Relaxed surfaces of Nb29N49 (Cm)

Miller indices refer to the conventional cell with roughly a = 10.2 Å, b = 19.3 Å, c = 10.2 Å, beta = 90.1°. A slab's termination, or an adsorbate's site, needn't be the most stable one. Unless it was free, the lattice is the bulk crystal's, which may come from another functional.

A (010) slab (98 N and 58 Nb atoms), relaxed in PBEsol with the first 62 atoms held:
156
Lattice="10.2427 0 0 -0.0079 10.2073 0 0 0 32.3532" pbc="T T F"
Nb 6.527 8.329 13.026
N 7.32 10.137 13.17
Nb 3.083 0.027 13.31
N 4.655 1.319 13.295
N 1.98 1.815 13.284
Nb 3.806 3.16 13.281
N 8.284 3.282 13.296
N 5.618 3.791 13.266
N 2.729 5.101 13.286
Nb 7.169 5.098 13.343
N 5.588 6.401 13.281
Nb 3.79 7.06 13.317
N 1.97 8.416 13.323
N 4.643 8.886 13.313
Nb 6.547 1.858 13.37
N 8.178 7.051 13.369
N 2.455 0.01 15.241
N 9.836 1.367 15.241
N 6.987 1.94 15.241
Nb 1.372 1.956 15.241
Nb 8.925 3.019 15.241
N 3.223 3.298 15.241
N 0.507 3.811 15.241
Nb 2.12 5.055 15.241
N 7.802 5.114 15.241
N 0.542 6.382 15.241
N 3.182 6.901 15.241
Nb 9.015 7.006 15.241
Nb 1.336 8.301 15.241
N 9.757 8.758 15.241
Nb 6.547 1.858 17.112
Nb 7.169 5.098 17.139
N 8.178 7.051 17.113
Nb 3.083 0.027 17.172
N 4.655 1.319 17.187
N 1.98 1.815 17.198
Nb 3.806 3.16 17.201
N 8.284 3.282 17.186
N 5.618 3.791 17.216
N 2.729 5.101 17.196
N 5.588 6.401 17.201
Nb 3.79 7.06 17.165
N 1.97 8.416 17.159
N 4.643 8.886 17.169
N 7.32 10.137 17.312
Nb 6.527 8.329 17.456
N 0.454 6.414 19.044
Nb 1.291 8.266 19.003
N 9.765 1.319 19.128
Nb 1.361 1.952 19.129
Nb 8.891 3.16 19.111
N 3.183 3.329 19.137
N 0.492 3.789 19.129
Nb 2.1 5.099 19.125
N 7.853 5.126 19.099
N 3.16 6.916 19.132
Nb 8.869 7.009 19.132
N 9.703 8.868 19.086
N 2.373 10.196 19.114
Nb 8.142 0.049 19.157
N 7.11 1.84 19.157
N 6.995 8.353 19.253
N 0.432 3.771 7.337
N 9.835 1.321 7.415
N 7.23 1.77 7.43
N 0.426 6.42 7.381
N 3.028 6.854 7.446
N 7.214 8.464 7.37
N 9.829 8.882 7.364
N 3.051 3.358 7.452
N 8.001 5.118 7.525
N 2.241 10.206 7.521
Nb 8.239 0.026 7.61
Nb 1.441 1.944 7.62
Nb 8.818 3.183 7.619
Nb 2.024 5.101 7.629
Nb 8.843 7.055 7.611
Nb 1.437 8.279 7.623
Nb 6.445 8.269 9.182
N 4.595 8.873 9.246
N 4.63 1.34 9.329
Nb 6.492 1.945 9.326
Nb 3.778 3.174 9.325
N 5.638 3.773 9.314
N 5.615 6.439 9.279
Nb 3.739 7.027 9.329
Nb 3.047 -0.001 9.368
N 1.903 1.848 9.443
N 8.362 3.298 9.439
N 2.59 5.108 9.442
Nb 7.214 5.127 9.364
N 8.355 6.98 9.444
N 7.626 10.18 9.412
N 1.883 8.359 9.452
N 6.957 8.374 11.216
N 7.103 1.824 11.289
N 3.191 3.32 11.324
N 3.154 6.909 11.331
N 2.397 10.201 11.338
Nb 8.163 0.051 11.389
N 9.774 1.316 11.444
Nb 1.354 1.974 11.416
Nb 8.885 3.141 11.425
N 0.479 3.784 11.374
Nb 2.075 5.106 11.422
N 7.857 5.133 11.366
Nb 8.906 7.02 11.434
Nb 1.341 8.285 11.446
N 9.727 8.862 11.371
N 0.464 6.418 11.506
Nb 2.975 0.089 21.037
Nb 6.464 1.975 21.038
N 5.597 3.783 21.031
Nb 7.198 5.084 20.978
Nb 3.767 7.02 21.023
N 1.866 8.367 20.997
N 4.629 1.318 21.079
N 1.967 1.835 21.094
Nb 3.736 3.138 21.052
N 8.297 3.316 21.102
N 2.683 5.125 21.13
N 5.589 6.422 21.139
N 8.301 6.919 21.107
N 4.587 8.871 21.103
N 7.519 10.19 21.125
Nb 6.396 8.283 21.165
Nb 1.455 8.355 22.789
N 7.871 5.121 22.935
N 7.058 1.798 23.037
Nb 8.937 3.132 23.006
N 3.136 3.289 23.023
N 0.467 3.795 22.989
Nb 1.949 5.145 22.999
Nb 8.91 7.089 23.016
N 9.756 8.896 22.953
N 2.205 10.161 22.975
Nb 8.231 10.205 22.982
N 9.764 1.327 23.15
N 0.468 6.47 23.11
N 3.189 7.027 23.064
N 7.002 8.409 23.113
Nb 1.46 1.861 23.237
N 5.379 4.956 24.496
Nb 7.288 5.092 24.707
Nb 4.17 6.412 24.658
N 4.896 1.81 24.789
Nb 3.376 3.312 24.936
Nb 6.941 1.789 24.954
N 8.156 3.364 25.044
N 2.65 5.188 25.009
Nb 6.874 8.346 25.023
N 7.629 0.006 25.116
N 1.94 2.146 25.088
N 8.145 6.851 25.059
N 5.14 7.832 25.548
N 5.113 2.385 25.896
